Relaxed structures from a DFT study of Pt on W's site at the 1/2⟨111⟩ screw dislocation in W (Im-3m)

They can include metastable forms and reference structures, such as a clean host or a free molecule. Learned potentials proposed many of the starting structures, and made any amorphous part.

The defect in the dipole's cell (PtW692), relaxed in PBEsol with the first 510 atoms held:
693
Lattice="27.0911 -24.573 1.3645 27.0911 24.573 -1.3645 0 0 8.1959" pbc="T T T"
W 27.739 21.22 -1.048
W 14.846 12.286 -0.56
W 38.057 12.286 -0.622
W 18.725 10.058 -0.394
W 34.188 10.056 -0.444
W 18.725 14.513 -0.394
W 34.188 14.516 -0.444
W 18.73 5.598 -0.292
W 22.596 7.825 -0.271
W 30.321 7.82 -0.297
W 26.46 10.053 -0.285
W 22.595 12.285 -0.315
W 30.324 12.285 -0.341
W 26.46 14.517 -0.285
W 22.596 16.746 -0.27
W 30.321 16.75 -0.297
W 30.312 3.35 -0.165
W 26.457 5.587 -0.202
W 26.457 18.983 -0.201
W 30.312 21.222 -0.164
W 18.73 1.13 -0.056
W 9.648 3.382 -0.082
W 22.593 3.359 -0.137
W 44.512 5.593 -0.102
W 26.447 1.117 -0.048
W 26.448 23.455 -0.047
W 40.648 3.377 0.072
W 9.663 7.834 0.073
W 34.16 -3.37 0.227
W 14.889 -1.138 0.218
W 38.027 -1.144 0.23
W 40.638 7.83 0.151
W 47.11 -3.366 0.29
W 13.558 5.616 0.33
W 13.552 10.061 0.293
W 4.501 -1.111 0.377
W 43.255 -1.134 0.372
W 50.966 -1.122 0.412
W 36.764 5.599 0.416
W 36.767 10.057 0.356
W 36.767 14.515 0.355
W 14.84 -5.6 0.491
W 8.349 1.134 0.536
W 47.103 1.11 0.531
W 17.436 7.83 0.506
W 32.897 7.823 0.546
W 17.432 12.285 0.46
W 32.9 12.285 0.502
W 32.897 16.749 0.546
W 38.052 -10.062 0.614
W 38.046 -5.617 0.577
W 4.494 3.365 0.618
W 21.306 10.056 0.584
W 29.036 10.053 0.603
W 25.172 12.285 0.616
W 21.306 14.514 0.584
W 29.035 14.518 0.603
W 13.577 1.143 0.677
W 36.715 1.137 0.689
W 17.444 3.369 0.681
W 32.885 3.353 0.693
W 21.307 5.595 0.679
W 29.031 5.586 0.688
W 25.172 7.822 0.658
W 25.172 16.748 0.659
W 21.307 18.976 0.68
W 29.031 18.985 0.689
W 10.966 -7.831 0.756
W 41.941 -7.835 0.835
W 10.956 -3.378 0.835
W 25.167 3.355 0.781
W 43.236 3.365 0.773
W 25.166 21.217 0.783
W 21.302 1.125 0.865
W 29.02 1.113 0.852
W 8.365 5.604 0.854
W 43.219 7.826 0.924
W 7.092 -5.594 1.009
W 41.956 -3.383 0.989
W 17.446 -1.116 1.026
W 32.874 -1.131 0.963
W 45.821 -5.601 1.074
W 39.346 1.143 1.141
W 12.257 3.415 1.137
W 39.347 5.603 1.138
W 12.257 7.837 1.137
W 39.348 10.059 1.138
W 32.874 -18.973 1.198
W 49.684 -3.36 1.23
W 7.067 -1.116 1.246
W 36.739 -3.383 1.285
W 45.821 -1.131 1.311
W 16.141 10.059 1.327
W 35.477 12.286 1.317
W 16.141 14.512 1.328
W 36.754 -7.834 1.438
W 13.556 -3.378 1.437
W 3.211 1.126 1.408
W 49.675 1.114 1.422
W 16.149 5.603 1.419
W 35.477 7.826 1.351
W 35.476 16.746 1.351
W 13.547 -12.287 1.528
W 36.758 -12.287 1.467
W 13.547 -7.831 1.515
W 35.459 3.365 1.501
W 20.017 7.828 1.501
W 23.884 10.054 1.53
W 31.611 10.053 1.461
W 20.015 12.285 1.454
W 27.748 12.285 1.518
W 23.884 14.516 1.531
W 31.611 14.518 1.461
W 20.017 16.743 1.502
W 10.935 1.141 1.594
W 41.98 1.137 1.584
W 7.069 3.37 1.591
W 45.81 3.354 1.582
W 23.882 5.591 1.617
W 31.605 5.588 1.551
W 27.747 7.82 1.56
W 27.747 16.75 1.561
W 23.882 18.98 1.618
W 31.605 18.983 1.552
W 40.643 -10.062 1.658
W 40.648 -5.617 1.696
W 16.163 1.133 1.737
W 31.592 1.111 1.744
W 20.019 3.365 1.655
W 27.739 3.351 1.683
W 27.739 21.22 1.684
W 9.673 -5.6 1.781
W 23.876 1.121 1.778
W 27.728 -23.452 1.859
W 44.527 -7.831 1.871
W 35.441 -1.134 1.903
W 10.956 5.617 1.943
W 41.931 5.599 1.859
W 41.928 10.058 1.919
W 23.865 -21.221 1.955
W 44.535 -3.37 2.048
W 40.669 -1.142 2.046
W 5.793 -3.355 2.058
W 16.145 -3.365 2.138
W 9.624 -1.138 2.056
W 38.057 7.83 2.124
W 38.057 12.286 2.11
W 35.455 -5.603 2.22
W 1.929 -1.114 2.218
W 48.393 -1.127 2.232
W 38.048 3.378 2.202
W 14.85 7.834 2.201
W 14.846 12.286 2.172
W 35.463 -14.513 2.311
W 5.783 1.13 2.329
W 52.247 1.117 2.321
W 18.725 10.058 2.338
W 34.188 10.056 2.288
W 18.725 14.513 2.338
W 34.188 14.516 2.288
W 44.537 1.116 2.394
W 14.865 3.382 2.354
W 48.383 3.351 2.439
W 18.73 5.598 2.44
W 34.182 5.592 2.377
W 30.321 7.82 2.435
W 26.46 10.053 2.447
W 22.595 12.285 2.417
W 30.324 12.285 2.391
W 26.46 14.517 2.447
W 30.321 16.75 2.435
W 39.348 -12.287 2.501
W 12.256 -10.059 2.502
W 39.347 -7.838 2.502
W 12.257 -5.603 2.502
W 39.347 -3.416 2.502
W 12.258 -1.144 2.499
W 26.457 5.587 2.53
W 22.596 7.825 2.461
W 22.596 16.746 2.462
W 26.457 18.983 2.531
W 34.158 1.115 2.613
W 9.648 3.382 2.65
W 22.593 3.359 2.595
W 30.312 3.35 2.567
W 44.512 5.593 2.63
W 30.312 21.222 2.568
W 18.73 1.13 2.676
W 26.447 1.117 2.684
W 26.448 23.455 2.685
W 43.239 -5.604 2.786
W 40.648 3.377 2.804
W 9.663 7.834 2.805
W 26.437 -21.217 2.856
W 8.368 -3.366 2.867
W 40.638 7.83 2.883
W 34.16 -3.37 2.959
W 47.11 -3.366 3.022
W 14.889 -1.138 2.95
W 38.027 -1.144 2.962
W 13.552 10.061 3.025
W 34.168 -16.743 3.132
W 4.501 -1.111 3.109
W 43.255 -1.134 3.104
W 50.966 -1.122 3.144
W 13.558 5.616 3.062
W 36.764 5.599 3.148
W 36.767 10.057 3.088
W 36.767 14.515 3.087
W 14.84 -5.6 3.223
W 17.436 7.83 3.238
W 17.432 12.285 3.192
W 32.9 12.285 3.234
W 38.052 -14.512 3.345
W 38.052 -10.062 3.346
W 38.046 -5.617 3.309
W 8.349 1.134 3.268
W 47.103 1.11 3.263
W 32.897 7.823 3.278
W 21.306 10.056 3.316
W 29.036 10.053 3.335
W 25.172 12.285 3.348
W 21.306 14.514 3.316
W 29.035 14.518 3.335
W 32.897 16.749 3.278
W 13.577 1.143 3.409
W 36.715 1.138 3.421
W 4.494 3.365 3.35
W 17.444 3.369 3.413
W 32.885 3.353 3.425
W 21.307 5.595 3.411
W 29.031 5.586 3.42
W 25.172 7.822 3.39
W 25.172 16.748 3.391
W 21.307 18.976 3.412
W 29.031 18.985 3.421
W 10.966 -7.831 3.488
W 25.167 3.355 3.513
W 43.236 3.365 3.505
W 25.166 21.217 3.515
W 41.941 -7.835 3.567
W 10.956 -3.378 3.567
W 21.302 1.125 3.597
W 29.02 1.113 3.584
W 8.365 5.604 3.586
W 7.092 -5.594 3.741
W 41.956 -3.383 3.721
W 32.874 -1.131 3.695
W 43.219 7.826 3.656
W 29.011 -21.213 3.774
W 45.821 -5.601 3.806
W 17.446 -1.116 3.758
W 32.874 -18.973 3.93
W 39.346 1.143 3.873
W 12.257 3.415 3.869
W 39.347 5.603 3.87
W 12.257 7.837 3.869
W 39.348 10.059 3.87
W 36.739 -3.383 4.017
W 49.684 -3.36 3.962
W 7.067 -1.116 3.978
W 45.821 -1.131 4.042
W 35.477 12.286 4.049
W 3.211 1.126 4.14
W 35.477 7.826 4.083
W 16.141 10.059 4.059
W 16.141 14.512 4.06
W 35.476 16.746 4.083
W 36.758 -12.287 4.199
W 13.547 -7.831 4.247
W 36.754 -7.834 4.17
W 13.556 -3.378 4.169
W 49.675 1.114 4.154
W 35.459 3.365 4.233
W 16.149 5.603 4.151
W 20.017 7.828 4.233
W 31.611 10.053 4.193
W 20.015 12.285 4.186
W 31.611 14.518 4.193
W 20.017 16.743 4.234
W 13.547 -12.287 4.26
W 10.935 1.141 4.326
W 41.98 1.137 4.316
W 7.069 3.37 4.323
W 45.811 3.354 4.314
W 23.882 5.591 4.349
W 31.605 5.588 4.283
W 27.747 7.82 4.292
W 23.884 10.054 4.262
W 27.748 12.285 4.25
W 23.884 14.516 4.263
W 27.747 16.75 4.293
W 31.605 18.983 4.283
W 40.643 -10.062 4.39
W 40.648 -5.617 4.428
W 20.019 3.365 4.387
W 27.739 3.351 4.415
W 23.882 18.98 4.35
W 27.739 21.22 4.416
W 9.673 -5.6 4.513
W 16.163 1.133 4.469
W 23.876 1.121 4.51
W 31.592 1.111 4.475
W 27.728 -23.452 4.591
W 44.527 -7.831 4.603
W 35.441 -1.134 4.635
W 41.931 5.599 4.591
W 23.865 -21.221 4.687
W 10.956 5.617 4.675
W 41.928 10.058 4.651
W 5.793 -3.355 4.79
W 44.535 -3.37 4.78
W 9.624 -1.138 4.788
W 40.669 -1.142 4.778
W 38.057 12.286 4.842
W 16.145 -3.365 4.87
W 38.048 3.378 4.934
W 14.85 7.834 4.933
W 38.057 7.83 4.856
W 14.846 12.286 4.904
W 35.463 -14.513 5.043
W 35.455 -5.603 4.952
W 1.929 -1.114 4.95
W 48.393 -1.127 4.964
W 34.188 10.056 5.02
W 34.188 14.516 5.02
W 5.783 1.13 5.061
W 44.537 1.116 5.126
W 52.247 1.117 5.053
W 14.865 3.382 5.086
W 34.182 5.592 5.109
W 18.725 10.058 5.07
W 22.595 12.285 5.149
W 30.324 12.285 5.123
W 18.725 14.513 5.07
W 39.348 -12.287 5.233
W 12.256 -10.059 5.234
W 39.347 -7.838 5.234
W 12.257 -5.603 5.234
W 39.347 -3.416 5.234
W 12.258 -1.144 5.231
W 48.383 3.351 5.171
W 18.73 5.598 5.172
W 22.596 7.825 5.193
W 30.321 7.82 5.167
W 26.46 10.053 5.179
W 26.46 14.517 5.179
W 22.596 16.746 5.194
W 30.321 16.75 5.167
W 34.158 1.115 5.345
W 22.593 3.359 5.327
W 30.312 3.35 5.299
W 26.457 5.587 5.262
W 26.457 18.983 5.263
W 30.312 21.222 5.3
W 18.73 1.13 5.408
W 26.447 1.117 5.416
W 9.648 3.382 5.382
W 44.512 5.593 5.362
W 26.448 23.455 5.417
W 43.239 -5.604 5.518
W 40.648 3.377 5.536
W 9.663 7.834 5.537
W 26.437 -21.217 5.588
W 8.368 -3.366 5.599
W 40.638 7.83 5.615
W 34.16 -3.37 5.691
W 14.889 -1.138 5.682
W 38.027 -1.144 5.694
W 47.11 -3.366 5.754
W 4.501 -1.111 5.841
W 43.255 -1.134 5.836
W 13.558 5.616 5.794
W 13.552 10.061 5.757
W 36.767 10.057 5.819
W 36.767 14.515 5.819
W 34.168 -16.743 5.864
W 50.966 -1.122 5.876
W 36.764 5.599 5.88
W 17.432 12.285 5.924
W 14.84 -5.6 5.955
W 38.046 -5.617 6.041
W 8.349 1.134 6
W 47.103 1.11 5.995
W 17.436 7.83 5.97
W 32.897 7.823 6.01
W 21.306 10.056 6.048
W 32.9 12.285 5.966
W 21.306 14.514 6.048
W 32.897 16.749 6.01
W 38.052 -14.512 6.077
W 38.052 -10.062 6.078
W 13.577 1.143 6.141
W 4.494 3.365 6.082
W 17.444 3.369 6.145
W 21.307 5.595 6.143
W 25.172 7.822 6.122
W 29.036 10.053 6.067
W 25.172 12.285 6.08
W 29.035 14.518 6.067
W 25.172 16.748 6.123
W 21.307 18.976 6.144
W 10.966 -7.831 6.22
W 36.715 1.138 6.153
W 25.167 3.355 6.245
W 32.885 3.353 6.157
W 43.236 3.365 6.237
W 29.031 5.586 6.152
W 29.031 18.985 6.153
W 25.166 21.217 6.247
W 41.941 -7.835 6.299
W 10.956 -3.378 6.299
W 21.302 1.125 6.329
W 29.02 1.113 6.316
W 8.365 5.604 6.318
W 32.874 -1.131 6.427
W 43.219 7.826 6.388
W 29.011 -21.213 6.506
W 7.092 -5.594 6.473
W 45.821 -5.601 6.538
W 41.956 -3.383 6.453
W 17.446 -1.116 6.49
W 39.346 1.143 6.604
W 12.257 3.415 6.601
W 39.347 5.603 6.602
W 12.257 7.837 6.601
W 39.348 10.059 6.602
W 32.874 -18.973 6.662
W 36.739 -3.383 6.749
W 49.684 -3.36 6.693
W 7.067 -1.116 6.71
W 45.821 -1.131 6.774
W 35.477 7.826 6.815
W 16.141 10.059 6.791
W 35.477 12.286 6.781
W 16.141 14.512 6.792
W 35.476 16.746 6.815
W 36.758 -12.287 6.931
W 36.754 -7.834 6.902
W 13.556 -3.378 6.901
W 3.211 1.126 6.872
W 49.675 1.114 6.886
W 16.149 5.603 6.883
W 31.611 10.053 6.925
W 20.015 12.285 6.918
W 31.611 14.518 6.926
W 13.547 -12.287 6.992
W 13.547 -7.831 6.979
W 41.98 1.137 7.048
W 35.459 3.365 6.965
W 45.81 3.354 7.046
W 31.605 5.588 7.015
W 20.017 7.828 6.965
W 27.747 7.82 7.024
W 23.884 10.054 6.994
W 27.748 12.285 6.982
W 23.884 14.516 6.995
W 20.017 16.743 6.966
W 27.747 16.75 7.025
W 31.605 18.983 7.016
W 40.643 -10.062 7.122
W 10.935 1.141 7.058
W 7.069 3.37 7.055
W 20.019 3.365 7.119
W 27.739 3.351 7.147
W 23.882 5.591 7.081
W 23.882 18.98 7.082
W 9.673 -5.6 7.245
W 40.648 -5.617 7.16
W 16.163 1.133 7.201
W 23.876 1.121 7.242
W 31.592 1.111 7.208
W 27.728 -23.452 7.323
W 44.527 -7.831 7.335
W 41.931 5.599 7.323
W 23.865 -21.221 7.419
W 35.441 -1.134 7.367
W 10.956 5.617 7.407
W 41.928 10.058 7.383
W 5.793 -3.355 7.522
W 44.535 -3.37 7.512
W 9.624 -1.138 7.52
W 40.669 -1.142 7.51
W 16.145 -3.365 7.602
W 38.057 7.83 7.588
W 35.455 -5.603 7.684
W 1.929 -1.114 7.682
W 48.393 -1.127 7.696
W 38.048 3.378 7.666
W 14.85 7.834 7.665
W 35.463 -14.513 7.775
W 5.783 1.13 7.793
W 52.247 1.117 7.785
W 14.865 3.382 7.819
W 34.182 5.592 7.841
W 44.537 1.116 7.858
W 48.383 3.351 7.903
W 39.348 -12.287 7.966
W 12.256 -10.059 7.966
W 39.347 -7.838 7.966
W 12.257 -5.603 7.966
W 39.347 -3.416 7.966
W 12.258 -1.144 7.963
W 34.158 1.115 8.077
W 43.239 -5.604 8.25
W 26.437 -21.217 8.32
W 8.368 -3.366 8.331
W 34.168 -16.743 8.596
W 38.052 -14.512 8.809
W 29.011 -21.213 9.238
W 18.72 -3.355 0.215
W 47.091 5.59 0.723
W 29.011 -3.359 1.042
W 25.157 -1.118 0.954
W 25.147 -18.984 1.108
W 25.146 -5.589 1.104
W 21.291 -3.35 1.072
W 21.283 -16.752 1.206
W 29.009 -16.748 1.177
W 25.144 -14.517 1.192
W 29.011 -12.287 1.224
Pt 25.175 -10.051 1.191
W 21.281 -7.82 1.204
W 29.007 -7.827 1.177
W 32.874 -5.599 1.199
W 32.879 -14.514 1.301
W 21.281 -12.285 1.251
W 32.881 -10.059 1.302
W 17.421 -5.592 1.262
W 17.416 -14.516 1.351
W 17.415 -10.057 1.35
W 20.013 -1.112 1.895
W 27.728 -1.122 1.86
W 27.721 -18.98 2.021
W 27.721 -5.593 2.02
W 23.866 -3.353 1.954
W 31.585 -3.366 1.983
W 23.858 -16.749 2.079
W 31.587 -16.744 2.137
W 27.721 -14.518 2.11
W 23.837 -12.314 2.134
W 27.766 -10.06 2.122
W 23.832 -7.79 2.085
W 31.586 -7.829 2.138
W 19.998 -5.589 2.087
W 19.994 -14.517 2.178
W 31.59 -12.287 2.185
W 19.992 -10.053 2.18
W 16.128 -12.287 2.322
W 35.463 -10.06 2.311
W 16.128 -7.827 2.288
W 22.584 -1.113 2.787
W 30.302 -1.127 2.774
W 18.718 -3.353 2.947
W 26.437 -3.358 2.855
W 22.573 -18.986 2.951
W 30.297 -18.976 2.96
W 26.432 -16.747 2.98
W 22.563 -14.527 3.042
W 26.418 -12.261 3.004
W 22.595 -10.053 3.019
W 26.413 -7.857 2.953
W 22.567 -5.578 2.953
W 30.295 -5.597 2.958
W 18.707 -16.75 3.094
W 30.297 -14.515 3.055
W 18.706 -12.285 3.138
W 30.311 -10.057 3.062
W 18.707 -7.824 3.093
W 34.169 -7.831 3.134
W 34.173 -12.286 3.18
W 14.838 -10.058 3.284
W 47.091 5.59 3.455
W 25.157 -1.119 3.686
W 25.147 -18.983 3.84
W 25.148 -5.59 3.837
W 21.293 -3.352 3.804
W 29.011 -3.36 3.774
W 21.284 -16.749 3.939
W 29.009 -16.747 3.909
W 25.145 -14.517 3.925
W 21.281 -7.822 3.937
W 29.007 -7.826 3.91
W 32.873 -5.6 3.931
W 32.879 -14.514 4.033
W 21.279 -12.285 3.983
W 29.01 -12.288 3.958
W 25.142 -10.058 3.954
W 32.877 -10.059 4.036
W 17.422 -5.593 3.994
W 17.417 -14.516 4.083
W 17.416 -10.057 4.083
W 20.012 -1.112 4.627
W 27.728 -1.123 4.592
W 27.715 -5.603 4.743
W 23.865 -3.352 4.686
W 31.584 -3.367 4.715
W 27.721 -18.98 4.753
W 23.857 -16.751 4.812
W 27.715 -14.508 4.835
W 27.721 -10.056 4.841
W 23.856 -7.822 4.807
W 19.998 -5.588 4.82
W 31.587 -16.743 4.87
W 19.993 -14.519 4.912
W 23.855 -12.286 4.855
W 31.591 -12.286 4.919
W 20.004 -10.053 4.905
W 31.588 -7.828 4.871
W 35.463 -10.06 5.044
W 16.129 -7.827 5.02
W 16.128 -12.287 5.054
W 22.585 -1.115 5.518
W 30.302 -1.127 5.506
W 26.438 -3.356 5.586
W 22.574 -18.985 5.683
W 30.297 -18.976 5.692
W 26.433 -16.749 5.712
W 26.432 -7.822 5.708
W 22.578 -5.596 5.687
W 30.297 -5.596 5.69
W 18.72 -3.355 5.678
W 18.708 -16.748 5.826
W 22.575 -14.507 5.776
W 30.299 -14.516 5.787
W 26.432 -12.287 5.757
W 22.568 -10.053 5.771
W 30.286 -10.057 5.795
W 18.706 -7.823 5.825
W 18.704 -12.286 5.87
W 34.171 -12.287 5.911
W 34.167 -7.83 5.865
W 14.838 -10.058 6.016
W 47.091 5.59 6.187
W 25.157 -1.119 6.419
W 21.292 -3.351 6.535
W 29.01 -3.362 6.504
W 25.148 -18.983 6.573
W 29.008 -16.746 6.64
W 25.144 -10.051 6.625
W 29.008 -7.827 6.639
W 25.146 -5.588 6.567
W 21.283 -16.75 6.67
W 25.143 -14.517 6.655
W 21.282 -12.286 6.714
W 29.01 -12.285 6.687
W 21.283 -7.819 6.667
W 17.422 -5.593 6.727
W 32.873 -5.599 6.663
W 17.417 -14.516 6.816
W 32.878 -14.514 6.765
W 17.417 -10.056 6.814
W 32.88 -10.059 6.766
W 27.729 -1.121 7.324
W 23.865 -3.353 7.418
W 31.585 -3.365 7.447
W 20.013 -1.112 7.359
W 27.722 -18.982 7.485
W 23.857 -16.749 7.543
W 27.727 -5.581 7.477
W 31.588 -16.745 7.601
W 19.995 -14.517 7.643
W 27.726 -14.528 7.568
W 23.874 -12.254 7.609
W 31.588 -12.285 7.65
W 19.984 -10.054 7.64
W 27.686 -10.056 7.596
W 23.87 -7.844 7.559
W 31.585 -7.83 7.602
W 20 -5.589 7.551
W 16.126 -12.287 7.786
W 35.463 -10.06 7.775
W 16.126 -7.827 7.752
W 30.302 -1.127 8.238
W 26.437 -3.357 8.32
W 22.585 -1.115 8.25
W 22.574 -18.985 8.415
W 30.296 -18.976 8.424
W 26.432 -16.748 8.445
W 26.449 -7.785 8.426
W 22.572 -5.586 8.412
W 30.296 -5.597 8.423
W 22.57 -14.517 8.5
W 30.298 -14.515 8.519
W 26.453 -12.324 8.477
W 22.535 -10.05 8.494
W 30.299 -10.057 8.519
W 18.708 -16.749 8.558
W 18.706 -12.286 8.602
W 34.172 -12.287 8.643
W 18.707 -7.823 8.557
W 34.168 -7.83 8.598
W 14.838 -10.058 8.748
